Computed properties of LiSeAsTe (Cm)

LiSeAsTe was modelled from LiSeAsS (Cc; itself a constructed crystal) by replacing S by Te.

How was it computed?
r2SCAN: meta-GGA DFT (VASP), gave the structure
HSE06: hybrid DFT (VASP), at the r2SCAN geometry
PBEsol: plane-wave DFT (VASP), relaxed for itself

Computing times, on virtual CPUs of a shared AMD EPYC server
Method | k-points | One run
r2SCAN (VASP) | 7×7×5 | not given
r2SCAN (GPAW) | 7×7×5 | 1.8 min on 2 CPUs
PBEsol (VASP) | 7×7×5 | not given
MS2 (GPAW) | 7×7×5 | 4.1 min on 4 CPUs
HSE06 (VASP) | 4×4×3 | not given
HSE03 (VASP) | 4×4×3 | not given
RPA@r2SCAN (VASP) | n/a | not given
One run is the wall time to compute the 4-atom cell from scratch, at fixed geometry with those k-points, plus any analysis of its bands, orbitals and charges, which differs between methods. The RPA's time for a cell covers about twenty starts of its program, on the primitive cell and several k-meshes, which count as one run.

A machine-learned potential finds that this structure, once disturbed, distorts and gains at least 17 meV per atom. Spin-orbit coupling is left out of the properties listed below, though the crystal holds Te.

Where are the atoms?
data_LiSeAsTe
_symmetry_space_group_name_H-M 'Cm'
_symmetry_Int_Tables_number 8
_cell_length_a 5.762
_cell_length_b 5.627
_cell_length_c 6.072
_cell_angle_alpha 90
_cell_angle_beta 94.89
_cell_angle_gamma 90
loop_
_atom_site_label
_atom_site_fract_x
_atom_site_fract_y
_atom_site_fract_z
Li1 0.2663 0 0.0308
Te1 0.7647 0 0.973
As1 0.6978 0 0.5528
Se1 0.275 0 0.4748

Li has 1 Se at 2.69 and 4 Te at 2.84 to 2.92 Å.

What does the calculation predict?
Method | Band gap (eV) | Formation energy (eV/atom) | Volume per atom (Å³) | Highest TO phonon at Γ (cm⁻¹)
r2SCAN | 0.05 | −0.469 | 24.52 | n/a
HSE06 | 0.29 | n/a | n/a | n/a
PBEsol | 0.00 | −0.399 | 22.62 | 334

What is known of its stability?
At 0 K, PBEsol finds it unstable against strain. The RPA's numerical error is about 5 meV per atom in a crystal with a clear gap and 15 in one without, or at times three times that, so it doesn't resolve smaller differences. In RPA@r2SCAN (VASP), at the r2SCAN geometry, this crystal's formation energy from the elements is −0.462 eV/atom.